Computed properties of NbPd12Al3 (P4/mmm)

The starting structure is a guess, made by putting other elements into a known structure and scaling its cell.

How was it computed?
We optimised the atoms and lattice with plane-wave r2SCAN in VASP, keeping the symmetry. We then ran the hybrid HSE06 (VASP) and the hybrid HSE12s (VASP) on the result. For comparison we relaxed it with the machine-learned potential SevenNet-0.

Computing times, on virtual CPUs of a shared Intel Xeon server
Method | k-points | One run
r2SCAN (VASP) | 8×8×2 | 5 min on 8 CPUs
MS1 (VASP) | 8×8×2 | 9.6 min on 4 CPUs
LAK (VASP) | 8×8×2 | 10 min on 6 CPUs
HSE06 (VASP) | 8×8×2 | 59 min on 16 CPUs
HSE12s (VASP) | 8×8×2 | 54 min on 16 CPUs
SevenNet-0 | n/a | under 1 s on 1 CPU
One run is the wall time to compute the 16-atom cell from scratch, at fixed geometry with those k-points, plus any analysis of its bands, orbitals and charges, which differs between methods. HSE06 (VASP) takes its exact exchange from every second k-point along each axis. HSE12s (VASP) takes its exact exchange from every second k-point along each axis.

HSE06 tends to make a metal's bands too wide and its moments too large, so a GGA is often nearer to measurement. HSE12s tends to make a metal's bands too wide and its moments too large, so a GGA is often nearer to measurement. HSE12s is a refit of the screened hybrid HSE06, with more exact exchange of half the range. The density of states is a broadened average over interpolated bands, and can be 20% or more from the value at the Fermi level itself.

Where are the atoms?
The crystal is tetragonal (P4/mmm). Its primitive cell in POSCAR format:
NbPd12Al3
1.0
3.9011 0 0
0 3.9011 0
0 0 15.5039
Al Nb Pd
3 1 12
Direct
0 0 0.5
0 0 0.2583
0 0 0.7417
0 0 0
0.5 0.5 0
0.5 0.5 0.5
0.5 0.5 0.2504
0.5 0.5 0.7496
0 0.5 0.1255
0 0.5 0.8745
0.5 0 0.1255
0.5 0 0.8745
0 0.5 0.3758
0 0.5 0.6242
0.5 0 0.3758
0.5 0 0.6242

What does the calculation predict?
Property | Method and value
Formation energy (eV/atom) | r2SCAN gives −0.598, SevenNet-0 gives −0.593
Bulk modulus (GPa) | SevenNet-0 gives 159
Density of states within 0.4 eV of E_F (states/eV per atom) | r2SCAN gives 0.53, HSE06 gives 0.33, HSE12s gives 0.33

What is known of its stability?
At 0 K, SevenNet-0 finds it unstable, with imaginary vibration in a supercell of 64 atoms (down to 53i cm⁻¹).